Relaxed structures from a DFT study of Ru on Al's site at the antiphase boundary on (110) in NiAl (Pm-3m)

They can include metastable forms and reference structures, such as a clean host or a free molecule. Learned potentials proposed many of the starting structures, and made any amorphous part.

A guest at one site (Al71Ni72Ru), relaxed in r2SCAN:
144
Lattice="0 8.1003 0 -8.5917 0 0 -1.4319 -2.842 24.3886" pbc="T T T"
Al -7.164 0.412 0.953
Al -4.3 0.413 0.953
Al -1.437 0.413 0.953
Ni -8.596 2.437 0.951
Ni -5.733 2.437 0.952
Ni -2.868 2.437 0.959
Al -7.165 4.463 0.955
Al -4.3 4.462 0.954
Al -1.438 4.463 0.954
Ni -8.598 6.487 0.956
Ni -5.732 6.486 0.955
Ni -2.869 6.489 0.957
Ni -8.597 0.405 2.976
Ni -5.732 0.407 2.975
Ni -2.868 0.403 2.982
Al -7.164 2.433 2.977
Al -4.301 2.431 2.979
Al -1.436 2.431 2.979
Ni -8.598 4.458 2.981
Ni -5.731 4.459 2.981
Ni -2.869 4.454 2.982
Al -7.164 6.482 2.98
Al -4.304 6.482 2.98
Al -1.434 6.481 2.98
Al -7.164 0.404 5.003
Al -4.305 0.404 5.01
Al -1.434 0.404 5.01
Ni -8.6 2.431 4.994
Ni -5.729 2.432 4.994
Ni -2.869 2.428 5.007
Al -7.165 4.453 5.006
Al -4.302 4.453 5.013
Al -1.436 4.453 5.014
Ni -8.595 6.479 5.01
Ni -5.735 6.479 5.01
Ni -2.868 6.481 4.991
Ni -8.584 0.385 7.045
Ni -5.746 0.385 7.046
Ni -2.87 0.405 7.034
Al -7.164 2.416 7.001
Al -4.3 2.422 7.03
Al -1.437 2.421 7.031
Ni -2.869 4.45 7.04
Al -7.165 6.472 7.034
Al -4.299 6.469 7.017
Al -1.44 6.469 7.018
Ni -8.584 4.455 7.052
Ni -5.747 4.455 7.051
Ni -8.587 2.403 8.994
Ni -5.741 2.404 8.989
Ni -8.595 6.443 9.033
Ni -5.736 6.442 9.033
Ni -2.87 6.438 9.026
Al -7.164 0.412 9.14
Al -4.298 0.373 9.057
Al -1.441 0.372 9.056
Ni -2.87 2.399 9.084
Al -7.165 4.384 9.112
Al -4.305 4.421 9.068
Al -1.434 4.421 9.069
Al -4.391 2.412 11.025
Al -1.35 2.413 11.025
Al -4.274 6.431 11.027
Al -1.465 6.433 11.028
Al -7.165 6.477 11.022
Ni -8.696 0.291 11.083
Ni -5.632 0.288 11.087
Ni -2.869 0.402 11.066
Ni -2.869 4.396 11.08
Ni -8.571 4.471 11.101
Ni -5.764 4.471 11.104
Ru -7.162 2.322 11.202
Ni -4.265 -0.356 13.207
Ni -1.47 -0.355 13.207
Ni -7.166 -0.33 13.16
Al -8.568 1.674 13.21
Al -5.76 1.671 13.211
Al -2.868 1.695 13.199
Ni -4.334 3.701 13.183
Ni -1.404 3.702 13.182
Ni -7.163 3.803 13.23
Al -2.869 5.694 13.238
Al -8.605 5.763 13.239
Al -5.723 5.764 13.239
Al -8.597 -0.351 15.198
Al -5.732 -0.352 15.196
Al -2.868 -0.345 15.212
Ni -7.165 1.659 15.247
Ni -4.316 1.681 15.189
Ni -1.42 1.68 15.191
Al -8.596 3.7 15.213
Al -5.734 3.7 15.214
Al -2.868 3.691 15.19
Ni -7.164 5.718 15.222
Ni -4.294 5.722 15.222
Ni -1.443 5.722 15.223
Ni -7.163 -0.398 17.226
Ni -4.299 -0.384 17.231
Ni -1.438 -0.385 17.231
Al -8.603 1.64 17.246
Al -5.726 1.641 17.246
Al -2.869 1.648 17.228
Ni -7.165 3.655 17.243
Ni -4.299 3.664 17.224
Ni -1.437 3.664 17.226
Al -8.598 5.693 17.245
Al -5.73 5.693 17.245
Al -2.869 5.693 17.247
Al -8.596 -0.381 19.26
Al -5.733 -0.382 19.26
Al -2.868 -0.382 19.26
Ni -7.165 1.648 19.269
Ni -4.297 1.642 19.269
Ni -1.441 1.642 19.269
Al -8.6 3.668 19.262
Al -5.729 3.668 19.262
Al -2.868 3.667 19.258
Ni -7.165 5.696 19.265
Ni -4.299 5.693 19.275
Ni -1.438 5.694 19.272
Al -8.595 -2.409 21.291
Al -5.734 -2.41 21.291
Al -2.869 -2.41 21.292
Ni -7.164 -0.38 21.287
Ni -4.301 -0.385 21.288
Ni -1.437 -0.383 21.29
Al -8.596 1.641 21.29
Al -5.733 1.64 21.29
Al -2.868 1.64 21.291
Ni -7.164 3.669 21.289
Ni -4.3 3.666 21.288
Ni -1.437 3.667 21.289
Ni -7.164 -2.424 23.314
Ni -4.301 -2.419 23.315
Ni -1.437 -2.421 23.315
Al -8.596 -0.396 23.315
Al -5.732 -0.395 23.316
Al -2.87 -0.395 23.316
Ni -7.165 1.628 23.317
Ni -4.301 1.63 23.313
Ni -1.436 1.628 23.316
Al -8.597 3.654 23.316
Al -5.732 3.654 23.316
Al -2.869 3.654 23.317

A guest at one site (Al71Ni72Ru), relaxed in r2SCAN:
144
Lattice="0 8.1003 0 -8.5917 0 0 -1.4319 -2.842 24.3886" pbc="T T T"
Al -7.165 0.425 0.948
Al -1.437 0.425 0.95
Al -4.3 0.425 0.95
Ni -8.597 2.451 0.952
Ni -5.732 2.451 0.952
Ni -2.869 2.451 0.958
Al -7.164 4.475 0.955
Al -4.303 4.477 0.955
Al -1.435 4.476 0.954
Ni -8.596 6.498 0.957
Ni -5.734 6.5 0.958
Ni -2.868 6.501 0.963
Ni -8.596 0.426 2.968
Ni -5.733 0.425 2.969
Ni -2.869 0.426 2.983
Al -7.164 2.453 2.976
Al -4.306 2.454 2.975
Al -1.432 2.453 2.975
Ni -8.594 4.477 2.988
Ni -5.736 4.476 2.987
Ni -2.868 4.479 2.971
Al -7.165 6.504 2.982
Al -4.307 6.504 2.982
Al -1.431 6.504 2.982
Al -7.165 0.442 4.994
Al -4.297 0.439 5.002
Al -1.44 0.439 5.002
Ni -8.591 2.477 5
Ni -5.74 2.478 5
Ni -2.869 2.468 4.977
Al -7.165 4.491 5.018
Al -4.301 4.49 5.002
Al -1.438 4.491 5.003
Ni -8.583 6.508 5.014
Ni -5.746 6.509 5.016
Ni -2.87 6.513 4.988
Ni -8.624 0.461 6.99
Ni -5.706 0.46 6.989
Al -4.288 2.468 7.007
Al -1.451 2.468 7.007
Ni -8.589 4.498 7.033
Ni -5.741 4.498 7.033
Ni -2.869 4.499 7.022
Al -4.296 6.512 7.016
Al -1.442 6.512 7.015
Ni -2.869 0.44 7.062
Al -7.165 2.425 7.058
Al -7.165 6.57 7.099
Ni -2.869 2.398 9.048
Ni -8.64 2.477 9.021
Ni -5.692 2.475 9.024
Ni -2.869 6.489 9.045
Ru -7.166 0.387 9.101
Al -4.369 0.395 9.063
Al -1.367 0.395 9.064
Al -7.165 4.449 9.063
Al -4.278 4.439 9.064
Al -1.461 4.44 9.064
Ni -8.665 6.402 9.056
Ni -5.664 6.403 9.059
Al -7.167 2.35 10.975
Al -4.297 2.419 11.038
Al -1.441 2.419 11.038
Al -7.165 6.512 10.976
Ni -8.664 0.362 11.148
Ni -5.667 0.363 11.142
Ni -2.868 0.387 11.051
Ni -8.586 4.423 11.074
Ni -5.746 4.423 11.074
Ni -2.87 4.424 11.093
Al -4.281 6.446 11.052
Al -1.457 6.446 11.051
Ni -7.162 -0.379 13.193
Ni -4.299 -0.398 13.21
Ni -1.441 -0.4 13.211
Al -8.606 1.633 13.244
Al -5.722 1.634 13.242
Al -2.867 1.622 13.233
Ni -7.165 3.639 13.181
Ni -4.3 3.662 13.197
Ni -1.437 3.661 13.199
Al -8.581 5.683 13.219
Al -5.747 5.681 13.218
Al -2.869 5.676 13.255
Al -8.595 -0.394 15.207
Al -5.733 -0.394 15.208
Al -2.869 -0.396 15.213
Ni -7.164 1.632 15.219
Ni -4.297 1.633 15.224
Ni -1.439 1.633 15.227
Al -8.593 3.657 15.201
Al -5.735 3.656 15.201
Al -2.869 3.657 15.209
Ni -7.164 5.679 15.224
Ni -4.314 5.681 15.22
Ni -1.424 5.682 15.22
Ni -7.163 -0.41 17.233
Ni -4.3 -0.416 17.238
Ni -1.436 -0.417 17.238
Al -8.597 1.616 17.246
Al -5.731 1.617 17.246
Al -2.869 1.617 17.249
Ni -7.164 3.636 17.232
Ni -4.303 3.636 17.233
Ni -1.432 3.637 17.231
Al -8.595 5.667 17.248
Al -5.734 5.667 17.247
Al -2.868 5.664 17.242
Al -8.595 -0.403 19.264
Al -5.733 -0.403 19.264
Al -2.869 -0.403 19.264
Ni -7.165 1.622 19.268
Ni -4.3 1.622 19.275
Ni -1.436 1.622 19.275
Al -8.596 3.647 19.264
Al -5.732 3.647 19.264
Al -2.868 3.647 19.261
Ni -7.163 5.671 19.273
Ni -4.3 5.673 19.271
Ni -1.438 5.672 19.27
Al -8.596 -2.421 21.291
Al -5.732 -2.42 21.293
Al -2.869 -2.42 21.292
Ni -7.165 -0.394 21.291
Ni -4.3 -0.394 21.289
Ni -1.436 -0.393 21.29
Al -8.596 1.631 21.294
Al -5.733 1.63 21.293
Al -2.869 1.63 21.295
Ni -7.164 3.657 21.29
Ni -4.3 3.657 21.29
Ni -1.438 3.657 21.29
Ni -7.165 -2.417 23.312
Ni -4.3 -2.418 23.314
Ni -1.436 -2.417 23.31
Al -8.596 -0.392 23.315
Al -5.732 -0.393 23.316
Al -2.869 -0.393 23.317
Ni -7.163 1.633 23.317
Ni -4.3 1.632 23.318
Ni -1.438 1.633 23.318
Al -8.597 3.657 23.317
Al -5.732 3.658 23.319
Al -2.869 3.658 23.319

A guest at one site (Al71Ni72Ru), relaxed in r2SCAN:
144
Lattice="0 8.1003 0 -8.5917 0 0 -1.4319 -2.842 24.3886" pbc="T T T"
Ni -8.596 2.444 0.945
Ni -5.734 2.444 0.945
Al -4.306 4.472 0.949
Al -1.433 4.472 0.949
Al -7.165 0.42 0.955
Al -4.306 0.419 0.951
Al -1.433 0.419 0.951
Ni -2.869 2.446 0.952
Al -7.165 4.47 0.95
Ni -8.594 6.495 0.967
Ni -5.737 6.495 0.967
Ni -2.869 6.496 0.953
Ni -8.588 0.415 2.987
Ni -5.742 0.415 2.989
Ni -2.871 0.413 2.965
Al -7.165 2.449 2.968
Al -4.289 2.449 2.959
Al -1.449 2.448 2.959
Ni -8.589 4.482 2.98
Ni -5.743 4.481 2.98
Ni -2.87 4.48 2.963
Al -7.165 6.498 2.992
Al -4.305 6.498 2.977
Al -1.434 6.499 2.978
Ni -8.668 2.458 4.92
Ni -5.663 2.457 4.919
Al -4.294 0.425 5.005
Al -1.446 0.425 5.003
Ni -2.87 2.457 5.013
Al -4.293 4.488 4.999
Al -1.447 4.489 4.998
Ni -8.581 6.511 4.997
Ni -5.749 6.51 4.997
Ni -2.87 6.508 4.982
Al -7.165 0.494 5.069
Al -7.166 4.419 5.062
Ni -2.869 0.461 7.045
Ru -7.167 2.455 6.99
Al -4.374 2.458 7.021
Al -1.363 2.459 7.021
Ni -8.651 4.549 7.036
Ni -5.682 4.546 7.04
Ni -2.87 4.467 7.042
Al -7.165 6.506 7.028
Al -4.279 6.507 7.027
Al -1.461 6.508 7.027
Ni -8.65 0.38 7.055
Ni -5.681 0.379 7.059
Al -7.165 0.441 9.025
Ni -2.869 2.429 9.026
Al -7.166 4.4 9.004
Al -4.292 0.397 9.083
Al -1.446 0.398 9.083
Ni -8.618 2.417 9.1
Ni -5.711 2.417 9.095
Al -4.297 4.452 9.075
Al -1.44 4.452 9.073
Ni -8.59 6.475 9.057
Ni -5.742 6.474 9.058
Ni -2.869 6.473 9.071
Al -7.165 2.424 11.05
Al -4.295 2.423 11.041
Al -1.443 2.422 11.042
Al -7.165 6.473 11.03
Al -4.306 6.471 11.044
Al -1.432 6.473 11.044
Ni -8.586 0.385 11.076
Ni -5.742 0.385 11.076
Ni -2.871 0.385 11.091
Ni -8.585 4.448 11.063
Ni -5.745 4.449 11.064
Ni -2.866 4.443 11.084
Ni -7.165 -0.385 13.204
Ni -4.303 -0.383 13.205
Ni -1.433 -0.383 13.203
Al -8.597 1.634 13.237
Al -5.73 1.634 13.236
Al -2.868 1.64 13.237
Ni -7.163 3.666 13.2
Ni -4.306 3.671 13.197
Ni -1.429 3.67 13.199
Al -8.592 5.687 13.231
Al -5.735 5.687 13.232
Al -2.867 5.688 13.238
Al -8.595 -0.388 15.209
Al -5.733 -0.388 15.208
Al -2.867 -0.39 15.207
Ni -7.163 1.64 15.222
Ni -4.299 1.636 15.224
Ni -1.437 1.635 15.224
Al -8.596 3.661 15.206
Al -5.731 3.661 15.206
Al -2.868 3.662 15.203
Ni -7.163 5.689 15.221
Ni -4.302 5.686 15.22
Ni -1.432 5.687 15.22
Ni -7.161 -0.419 17.235
Ni -4.3 -0.418 17.233
Ni -1.437 -0.418 17.234
Al -8.595 1.614 17.246
Al -5.732 1.615 17.247
Al -2.868 1.615 17.247
Ni -7.164 3.633 17.231
Ni -4.299 3.633 17.233
Ni -1.436 3.633 17.234
Al -8.596 5.665 17.246
Al -5.731 5.663 17.247
Al -2.868 5.664 17.244
Al -8.596 -0.405 19.261
Al -5.731 -0.405 19.263
Al -2.869 -0.404 19.263
Ni -7.164 1.62 19.272
Ni -4.3 1.621 19.273
Ni -1.437 1.621 19.271
Al -8.596 3.646 19.263
Al -5.732 3.646 19.263
Al -2.869 3.646 19.264
Ni -7.164 5.67 19.271
Ni -4.3 5.672 19.272
Ni -1.437 5.671 19.271
Al -8.596 -2.421 21.292
Al -5.733 -2.421 21.294
Al -2.868 -2.421 21.293
Ni -7.166 -0.393 21.284
Ni -4.3 -0.395 21.287
Ni -1.436 -0.394 21.283
Al -8.597 1.63 21.292
Al -5.733 1.629 21.292
Al -2.869 1.629 21.293
Ni -7.164 3.657 21.29
Ni -4.3 3.655 21.294
Ni -1.438 3.656 21.29
Ni -7.166 -2.423 23.316
Ni -4.3 -2.422 23.317
Ni -1.435 -2.424 23.315
Al -8.597 -0.396 23.31
Al -5.733 -0.397 23.311
Al -2.868 -0.397 23.311
Ni -7.165 1.63 23.312
Ni -4.301 1.629 23.316
Ni -1.436 1.63 23.313
Al -8.596 3.653 23.318
Al -5.736 3.654 23.319
Al -2.866 3.654 23.318

A guest at one site (Al71Ni72Ru), relaxed in r2SCAN:
144
Lattice="0 8.1003 0 -8.5917 0 0 -1.4319 -2.842 24.3886" pbc="T T T"
Al -4.292 0.407 0.943
Al -1.447 0.406 0.942
Ni -5.687 2.432 0.889
Ni -0.053 2.433 0.892
Al -4.294 4.466 0.946
Al -1.445 4.467 0.946
Ni -8.584 6.485 0.949
Ni -5.745 6.485 0.949
Ni -2.87 6.486 0.939
Al -7.165 0.466 1.008
Ni -2.869 2.438 0.979
Al -7.165 4.404 1.014
Ni -8.65 0.355 2.973
Ni -5.678 0.354 2.977
Ni -2.869 0.435 2.979
Ru -7.166 2.442 2.984
Al -4.373 2.441 2.976
Al -1.363 2.442 2.977
Ni -2.869 4.445 2.979
Ni -8.649 4.528 2.986
Ni -5.683 4.524 2.989
Al -7.164 6.493 2.981
Al -4.279 6.491 2.978
Al -1.459 6.493 2.978
Al -7.165 0.489 4.946
Al -4.293 0.425 5.015
Al -1.444 0.426 5.015
Ni -2.869 2.454 4.975
Al -7.165 4.428 4.957
Al -4.289 4.486 5.02
Al -1.448 4.486 5.018
Ni -8.587 6.508 5.008
Ni -5.743 6.507 5.009
Ni -2.868 6.507 5.016
Ni -8.653 2.463 5.066
Ni -5.675 2.462 5.06
Ni -8.586 0.432 7.03
Ni -5.742 0.431 7.03
Al -7.164 2.459 7.034
Al -4.291 2.459 7.036
Al -1.446 2.458 7.036
Ni -8.588 4.499 7.033
Ni -5.743 4.5 7.035
Al -7.165 6.51 7.014
Al -4.301 6.509 7.03
Al -1.436 6.51 7.031
Ni -2.869 0.434 7.052
Ni -2.867 4.495 7.057
Ni -8.594 6.484 9.043
Ni -5.737 6.483 9.044
Al -7.165 0.409 9.066
Al -4.305 0.408 9.066
Al -1.432 0.408 9.066
Ni -8.598 2.433 9.057
Ni -5.731 2.432 9.056
Ni -2.869 2.434 9.05
Al -7.165 4.458 9.067
Al -4.305 4.46 9.068
Al -1.432 4.46 9.068
Ni -2.869 6.484 9.058
Al -7.165 2.429 11.039
Al -4.301 2.429 11.04
Al -1.437 2.43 11.04
Al -7.165 6.478 11.037
Al -4.302 6.481 11.038
Al -1.436 6.48 11.037
Ni -8.596 0.396 11.075
Ni -5.735 0.396 11.074
Ni -2.867 0.4 11.069
Ni -8.596 4.447 11.074
Ni -5.732 4.448 11.074
Ni -2.87 4.449 11.072
Ni -7.163 -0.377 13.196
Ni -4.3 -0.376 13.195
Ni -1.438 -0.377 13.197
Al -8.596 1.642 13.234
Al -5.733 1.643 13.234
Al -2.868 1.642 13.233
Ni -7.164 3.674 13.196
Ni -4.299 3.673 13.2
Ni -1.436 3.674 13.198
Al -8.596 5.693 13.233
Al -5.73 5.692 13.233
Al -2.869 5.692 13.233
Al -8.596 -0.386 15.203
Al -5.731 -0.386 15.205
Al -2.869 -0.386 15.204
Ni -7.164 1.638 15.221
Ni -4.3 1.639 15.219
Ni -1.437 1.639 15.22
Al -8.596 3.664 15.205
Al -5.732 3.664 15.206
Al -2.869 3.664 15.207
Ni -7.163 5.691 15.218
Ni -4.3 5.69 15.221
Ni -1.437 5.69 15.219
Ni -7.166 -0.415 17.227
Ni -4.299 -0.416 17.231
Ni -1.436 -0.416 17.226
Al -8.597 1.616 17.245
Al -5.732 1.615 17.246
Al -2.869 1.615 17.247
Ni -7.163 3.635 17.233
Ni -4.3 3.634 17.236
Ni -1.438 3.634 17.233
Al -8.596 5.665 17.244
Al -5.732 5.667 17.246
Al -2.869 5.666 17.246
Al -8.597 -0.405 19.257
Al -5.733 -0.405 19.259
Al -2.868 -0.405 19.259
Ni -7.165 1.621 19.27
Ni -4.301 1.62 19.275
Ni -1.436 1.622 19.271
Al -8.596 3.644 19.264
Al -5.735 3.645 19.264
Al -2.867 3.645 19.264
Ni -7.166 5.669 19.268
Ni -4.3 5.67 19.275
Ni -1.436 5.667 19.268
Al -8.597 -2.425 21.29
Al -5.738 -2.426 21.29
Al -2.865 -2.426 21.29
Ni -7.165 -0.398 21.28
Ni -4.301 -0.399 21.29
Ni -1.437 -0.398 21.28
Al -8.597 1.624 21.292
Al -5.738 1.625 21.292
Al -2.864 1.625 21.292
Ni -7.169 3.652 21.3
Ni -4.301 3.651 21.284
Ni -1.434 3.653 21.3
Ni -7.174 -2.439 23.321
Ni -4.302 -2.434 23.299
Ni -1.428 -2.439 23.319
Al -8.597 -0.404 23.303
Al -5.725 -0.402 23.306
Al -2.877 -0.403 23.306
Ni -7.176 1.631 23.325
Ni -4.301 1.626 23.301
Ni -1.427 1.631 23.325
Al -8.597 3.647 23.328
Al -5.734 3.646 23.312
Al -2.868 3.646 23.313

A guest at one site (Al71Ni72Ru), relaxed in r2SCAN:
144
Lattice="0 8.1003 0 -8.5917 0 0 -1.4319 -2.842 24.3886" pbc="T T T"
Ru -7.165 0.42 0.955
Al -4.373 0.419 0.953
Al -1.364 0.42 0.955
Ni -2.87 2.424 0.955
Ni -5.68 2.503 0.956
Ni -0.06 2.505 0.952
Al -7.164 4.47 0.954
Al -4.279 4.468 0.953
Al -1.459 4.47 0.953
Ni -5.677 6.434 0.958
Ni -0.058 6.436 0.954
Ni -2.868 6.515 0.956
Al -7.165 2.385 2.921
Al -7.164 6.55 2.922
Ni -8.648 0.415 3.048
Ni -5.68 0.415 3.043
Ni -2.869 0.416 2.961
Al -4.292 2.447 2.988
Al -1.444 2.447 2.986
Ni -8.585 4.466 2.986
Ni -5.745 4.465 2.986
Ni -2.868 4.465 2.998
Al -4.291 6.487 2.988
Al -1.444 6.488 2.987
Al -7.164 0.422 5.019
Al -4.293 0.423 5.019
Al -1.445 0.423 5.02
Ni -8.586 2.457 4.992
Ni -5.744 2.458 4.994
Ni -2.867 2.453 5.014
Al -7.165 4.473 4.995
Al -4.302 4.473 5.011
Al -1.435 4.473 5.012
Ni -8.586 6.488 4.994
Ni -5.742 6.488 4.993
Ni -2.868 6.492 5.013
Ni -8.597 0.434 7.049
Ni -5.733 0.434 7.048
Ni -2.869 0.434 7.039
Al -7.165 2.452 7.026
Al -4.305 2.452 7.027
Al -1.432 2.453 7.027
Ni -8.593 4.484 7.027
Ni -5.736 4.483 7.029
Ni -2.869 4.483 7.044
Al -7.165 6.503 7.026
Al -4.305 6.502 7.026
Al -1.432 6.502 7.026
Ni -2.87 2.428 9.05
Ni -2.869 6.479 9.048
Al -7.165 0.403 9.071
Al -4.302 0.404 9.07
Al -1.436 0.404 9.07
Ni -8.597 2.428 9.052
Ni -5.733 2.43 9.053
Al -7.165 4.454 9.065
Al -4.304 4.454 9.064
Al -1.434 4.454 9.063
Ni -8.596 6.477 9.052
Ni -5.734 6.477 9.05
Al -7.165 2.426 11.037
Al -4.302 2.426 11.038
Al -1.437 2.425 11.037
Al -7.164 6.475 11.037
Al -4.301 6.476 11.036
Al -1.437 6.477 11.036
Ni -8.594 0.393 11.078
Ni -5.734 0.394 11.079
Ni -2.87 0.395 11.074
Ni -8.599 4.444 11.072
Ni -5.732 4.446 11.073
Ni -2.869 4.445 11.068
Ni -7.165 -0.38 13.2
Ni -4.298 -0.379 13.198
Ni -1.438 -0.38 13.198
Al -8.596 1.64 13.235
Al -5.732 1.64 13.235
Al -2.869 1.64 13.234
Ni -7.164 3.672 13.195
Ni -4.302 3.673 13.198
Ni -1.437 3.671 13.196
Al -8.597 5.69 13.231
Al -5.732 5.691 13.233
Al -2.869 5.689 13.232
Al -8.597 -0.386 15.205
Al -5.732 -0.387 15.205
Al -2.868 -0.387 15.207
Ni -7.163 1.639 15.221
Ni -4.299 1.639 15.224
Ni -1.437 1.638 15.22
Al -8.596 3.664 15.204
Al -5.733 3.664 15.206
Al -2.868 3.664 15.205
Ni -7.166 5.69 15.215
Ni -4.3 5.688 15.218
Ni -1.436 5.689 15.215
Ni -7.164 -0.413 17.231
Ni -4.301 -0.414 17.235
Ni -1.436 -0.412 17.231
Al -8.597 1.617 17.247
Al -5.736 1.617 17.247
Al -2.866 1.617 17.247
Ni -7.165 3.635 17.231
Ni -4.3 3.636 17.234
Ni -1.436 3.634 17.231
Al -8.597 5.668 17.24
Al -5.733 5.667 17.242
Al -2.868 5.667 17.241
Al -8.597 -0.402 19.262
Al -5.737 -0.402 19.261
Al -2.864 -0.402 19.261
Ni -7.169 1.623 19.281
Ni -4.301 1.624 19.266
Ni -1.434 1.623 19.28
Al -8.597 3.648 19.262
Al -5.737 3.648 19.261
Al -2.864 3.648 19.261
Ni -7.166 5.672 19.262
Ni -4.301 5.674 19.272
Ni -1.436 5.673 19.262
Al -8.597 -2.42 21.281
Al -5.725 -2.419 21.281
Al -2.877 -2.42 21.282
Ni -7.176 -0.383 21.295
Ni -4.301 -0.387 21.275
Ni -1.428 -0.383 21.296
Al -8.597 1.631 21.304
Al -5.735 1.63 21.288
Al -2.867 1.631 21.289
Ni -7.174 3.649 21.297
Ni -1.427 3.648 21.296
Ni -4.303 3.651 21.276
Ni -7.115 -2.421 23.249
Ni -4.3 -2.421 23.336
Ni -1.488 -2.42 23.253
Al -5.725 -0.391 23.307
Al -2.878 -0.39 23.307
Ni -7.177 1.63 23.309
Ni -4.301 1.63 23.296
Ni -1.424 1.63 23.309
Al -5.725 3.65 23.308
Al -2.877 3.65 23.307
Al -8.597 -0.452 23.372
Al -8.596 3.712 23.374
